Relaxed surfaces of HfWZr2C4 (P63/mmc)

Miller indices refer to the conventional cell with roughly a = 3.2 Å, c = 21.4 Å. A slab's termination, or an adsorbate's site, needn't be the most stable one. Unless it was free, the lattice is the bulk crystal's, which may come from another functional.

A (10-10) slab (32 C, 8 Hf, 8 W and 16 Zr atoms), relaxed in r2SCAN:
64
Lattice="3.2299 0 0 0 21.3661 0 0 0 30.8508" pbc="T T F"
W 0 16.025 7.947
C 1.615 14.733 8.507
C 1.615 17.316 8.507
Zr 0 13.387 9.432
Zr 0 18.662 9.432
C 1.615 12.006 10.285
C 1.615 20.043 10.285
W 1.615 16.025 10.365
C 0 14.771 11.238
C 0 17.278 11.238
Hf 0 10.699 11.263
Hf 0 21.35 11.263
C 1.615 1.361 12.128
C 1.615 9.322 12.128
Zr 1.615 13.403 12.172
Zr 1.615 18.646 12.172
Zr 0 2.69 13.12
Zr 0 7.993 13.12
C 0 11.995 13.066
W 0 16.025 13.08
C 0 20.054 13.066
Hf 1.615 0.004 14.032
C 1.615 4.138 14.024
C 1.615 6.545 14.024
Hf 1.615 10.679 14.032
C 1.615 14.8 14.018
C 1.615 17.249 14.018
C 0 1.369 14.947
W 0 5.342 14.936
C 0 9.314 14.947
Zr 0 13.432 14.94
Zr 0 18.617 14.94
Zr 1.615 2.749 15.911
Zr 1.615 7.934 15.911
C 1.615 12.052 15.904
W 1.615 16.025 15.915
C 1.615 19.997 15.904
C 0 4.117 16.833
C 0 6.566 16.833
Hf 0 10.687 16.819
C 0 14.821 16.827
C 0 17.228 16.827
Hf 0 21.362 16.819
Zr 1.615 13.373 17.731
Zr 1.615 18.676 17.731
C 1.615 1.312 17.785
W 1.615 5.342 17.771
C 1.615 9.371 17.785
Zr 0 2.72 18.679
Zr 0 7.963 18.679
C 0 12.044 18.723
C 0 20.005 18.723
Hf 1.615 0.016 19.588
C 1.615 4.088 19.613
C 1.615 6.595 19.613
Hf 1.615 10.667 19.588
W 0 5.342 20.486
C 0 1.323 20.565
C 0 9.36 20.565
Zr 1.615 2.704 21.419
Zr 1.615 7.979 21.419
C 0 4.05 22.344
C 0 6.633 22.344
W 1.615 5.342 22.904

A (10-12) slab (32 C, 8 Hf, 8 W and 16 Zr atoms), relaxed in r2SCAN with the first 28 atoms held:
64
Lattice="3.2299 0 0 0 22.0864 0 0 0 28.1127" pbc="T T F"
C 1.615 4.224 11.66
C 0 15.267 11.66
C 0 9.751 12.143
W 0 2.806 12.252
Zr 1.615 0.05 12.495
Hf 1.615 8.209 12.703
Hf 0 19.252 12.703
Zr 1.615 16.368 12.912
W 0 13.613 13.154
C 0 6.667 13.263
C 0 1.151 13.747
C 1.615 12.195 13.747
Zr 1.615 5.088 13.814
C 1.615 20.322 13.947
C 0 17.474 14.165
Zr 0 10.621 14.299
C 0 3.515 14.366
C 1.615 14.558 14.366
C 1.615 9.043 14.849
W 1.615 2.097 14.958
Zr 0 21.428 15.201
Hf 0 7.501 15.409
Hf 1.615 18.544 15.409
Zr 0 15.659 15.618
W 1.615 12.904 15.86
C 1.615 5.958 15.969
C 1.615 0.443 16.453
C 0 11.486 16.453
Zr 1.615 17.724 7.625
W 0 14.945 8.11
C 1.615 13.551 8.312
C 0 18.816 8.631
Zr 0 12.03 8.923
C 1.615 16.014 9.049
C 1.615 10.459 9.417
Hf 0 8.987 10.041
Hf 1.615 19.939 10.044
Zr 0 17.1 10.256
C 1.615 7.399 10.518
W 1.615 14.322 10.468
C 0 12.888 11.023
C 1.615 2.717 11.113
Zr 0 5.928 11.116
C 0 21.001 11.164
C 1.615 18.229 11.445
Zr 1.615 11.328 11.606
Zr 0 4.381 16.507
C 0 19.567 16.668
C 1.615 16.795 16.949
Zr 1.615 9.782 16.997
C 0 12.993 17
C 1.615 2.821 17.09
W 0 1.387 17.645
C 0 8.311 17.595
Zr 1.615 20.696 17.857
Hf 1.615 6.722 18.072
Hf 0 17.857 18.069
C 0 5.251 18.695
C 0 21.782 19.064
Zr 1.615 3.68 19.19
C 1.615 18.98 19.481
C 0 2.158 19.801
W 1.615 0.764 20.002
Zr 0 20.073 20.488

A (10-11) slab (32 C, 8 Hf, 8 W and 16 Zr atoms), relaxed in r2SCAN with the first 38 atoms held:
64
Lattice="3.2299 0 0 1.615 21.5484 0 0 0 29.9164" pbc="T T F"
C 1.615 8.407 11.84
Zr 3.23 1.746 11.909
C 3.23 16.374 11.943
Zr 1.615 12.46 12.371
Hf 3.23 20.459 12.478
Zr 3.23 6.91 12.585
C 1.615 2.996 13.013
Zr 1.615 17.624 13.047
C 3.23 10.963 13.115
C 1.615 5.418 13.33
C 3.23 0.128 13.578
W 3.23 14.921 13.634
Hf 1.615 9.503 13.865
W 3.23 4.086 14.096
C 3.23 18.878 14.152
C 1.615 13.588 14.399
C 3.23 8.044 14.614
Zr 1.615 1.383 14.682
C 1.615 16.011 14.717
Zr 3.23 12.097 15.145
Hf 1.615 20.096 15.251
Zr 1.615 6.547 15.358
C 3.23 2.633 15.786
Zr 3.23 17.261 15.821
C 1.615 10.6 15.889
C 3.23 5.055 16.103
W 1.615 14.558 16.407
C 3.23 21.314 16.351
Hf 3.23 9.14 16.638
W 1.615 3.723 16.869
C 1.615 18.515 16.925
C 3.23 13.225 17.173
C 1.615 7.681 17.387
Zr 3.23 1.02 17.456
C 3.23 15.648 17.49
Zr 1.615 11.734 17.918
Hf 3.23 19.733 18.025
Zr 3.23 6.184 18.132
Zr 1.615 18.295 7.628
W 3.23 15.609 8.456
C 3.23 19.514 8.493
C 1.615 14.25 8.843
C 1.615 16.783 9.261
Zr 3.23 12.796 9.63
Hf 1.615 20.807 9.74
C 1.615 11.31 10.323
Zr 3.23 18.01 10.315
C 1.615 0.49 10.709
W 1.615 15.287 10.88
Hf 3.23 9.897 11.144
C 1.615 19.299 11.351
C 3.23 13.928 11.598
C 1.615 2.246 18.555
C 3.23 10.246 18.707
C 1.615 4.718 18.876
C 1.615 20.919 19.142
Hf 1.615 8.761 19.361
W 3.23 3.369 19.582
Zr 1.615 0.631 20.167
C 3.23 7.338 20.171
Zr 1.615 5.864 20.846
C 3.23 1.846 21.258
C 3.23 4.409 21.594
W 1.615 3.056 21.98

A (1 1 -2 16) slab (80 C, 20 Hf, 20 W and 40 Zr atoms), relaxed in r2SCAN:
160
Lattice="5.5944 0 0 0 33.5288 0 0 0 24.4375" pbc="T T F"
C 1.723 8.543 7.537
C 3.871 25.307 7.537
C 5.494 3.894 7.598
Zr 0.876 6.466 7.558
Hf 2.626 10.708 7.611
C 3.539 12.823 7.623
C 0.1 20.659 7.598
Zr 4.719 23.23 7.558
Hf 2.968 27.472 7.611
C 2.055 29.587 7.623
C 0.167 0.215 7.789
Zr 4.472 14.938 7.782
C 5.428 16.979 7.789
Zr 1.123 31.702 7.782
W 4.812 2.101 7.974
W 0.783 18.866 7.974
C 4.731 7.139 8.513
C 0.863 23.904 8.513
C 2.944 2.65 8.578
Zr 3.827 4.978 8.643
Hf 0.025 9.317 8.617
C 0.942 11.435 8.593
C 2.651 19.415 8.578
Zr 1.767 21.743 8.643
Hf 5.569 26.081 8.617
C 4.653 28.2 8.593
Zr 1.849 13.59 8.751
C 2.733 15.696 8.753
Zr 3.745 30.354 8.751
C 2.861 32.46 8.753
W 1.908 0.857 8.915
W 3.686 17.622 8.915
C 3.682 10.199 9.448
C 1.913 26.964 9.448
C 1.88 5.935 9.453
Hf 2.815 8.049 9.453
Zr 4.632 12.305 9.527
C 3.714 22.7 9.453
Hf 2.78 24.814 9.453
Zr 0.963 29.069 9.527
Zr 1.025 3.787 9.617
Zr 4.569 20.552 9.617
C 5.516 14.451 9.72
W 0.901 16.413 9.735
C 0.079 31.215 9.72
W 4.694 33.178 9.735
C 0.065 1.685 9.778
C 5.529 18.45 9.778
Hf 0.004 6.796 10.616
C 0.888 8.94 10.562
Hf 5.591 23.561 10.616
C 4.707 25.704 10.562
C 4.677 4.692 10.654
Zr 1.812 11.073 10.692
C 2.735 13.191 10.745
C 0.917 21.456 10.654
Zr 3.782 27.838 10.692
C 2.859 29.955 10.745
C 2.833 0.418 10.757
Zr 3.782 2.569 10.796
W 3.659 15.17 10.774
C 2.762 17.183 10.757
Zr 1.813 19.334 10.796
W 1.935 31.935 10.774
C 3.703 7.676 11.587
Zr 4.618 9.819 11.646
C 1.892 24.441 11.587
Zr 0.977 26.583 11.646
Hf 2.793 5.555 11.673
C 5.521 11.952 11.707
W 0.866 13.94 11.736
C 5.566 15.951 11.699
Hf 2.801 22.32 11.673
C 0.074 28.716 11.707
W 4.728 30.704 11.736
C 0.028 32.715 11.699
Zr 0.961 1.336 11.807
C 1.884 3.462 11.774
Zr 4.633 18.1 11.807
C 3.711 20.226 11.774
Zr 1.836 8.546 12.631
Zr 3.759 25.311 12.631
C 0.913 6.42 12.664
C 2.769 10.696 12.739
W 3.663 12.706 12.701
C 2.724 14.694 12.731
C 4.681 23.184 12.664
C 2.825 27.46 12.739
W 1.931 29.471 12.701
C 2.871 31.459 12.731
Zr 3.774 0.063 12.791
Hf 0.004 4.327 12.765
Zr 1.821 16.827 12.791
Hf 5.59 21.091 12.765
C 4.689 2.205 12.851
C 0.906 18.97 12.851
Zr 4.61 7.312 13.641
Zr 0.985 24.077 13.641
C 5.559 9.463 13.681
W 0.862 11.476 13.663
C 5.532 13.455 13.692
Zr 4.61 15.573 13.745
C 0.036 26.228 13.681
W 4.732 28.24 13.663
C 0.062 30.22 13.692
Zr 0.985 32.337 13.745
Hf 2.794 3.085 13.821
C 3.715 5.19 13.783
Hf 2.801 19.85 13.821
C 1.88 21.954 13.783
C 1.909 0.942 13.875
C 3.685 17.706 13.875
C 2.732 8.196 14.659
W 3.698 10.233 14.703
C 2.718 12.195 14.718
C 2.862 24.961 14.659
W 1.897 26.997 14.703
C 2.876 28.96 14.718
Zr 1.772 6.094 14.82
Zr 3.822 22.859 14.82
Zr 1.834 14.342 14.91
Zr 3.76 31.106 14.91
Hf 5.577 1.832 14.984
C 0.917 3.946 14.985
C 0.884 16.447 14.989
Hf 0.018 18.597 14.984
C 4.678 20.711 14.985
C 4.71 33.211 14.989
W 0.889 9.024 15.523
W 4.705 25.789 15.523
C 5.53 10.951 15.684
Zr 4.646 13.056 15.686
C 0.064 27.715 15.684
Zr 0.948 29.82 15.686
Hf 2.772 0.565 15.82
Zr 4.564 4.903 15.794
C 3.739 15.211 15.844
Hf 2.823 17.329 15.82
Zr 1.03 21.668 15.794
C 1.855 31.975 15.844
C 3.66 2.742 15.924
C 5.448 7.231 15.859
C 1.934 19.507 15.924
C 0.147 23.996 15.859
W 3.58 7.781 16.464
W 2.014 24.545 16.464
C 2.631 9.667 16.648
C 2.964 26.431 16.648
Zr 1.675 11.708 16.656
Zr 3.92 28.473 16.656
C 2.897 5.987 16.84
C 0.742 13.823 16.814
Hf 5.424 15.938 16.826
C 2.697 22.752 16.84
C 4.852 30.588 16.814
Hf 0.171 32.703 16.826
C 1.074 1.339 16.901
Zr 1.922 3.416 16.88
C 4.52 18.104 16.901
Zr 3.673 20.18 16.88
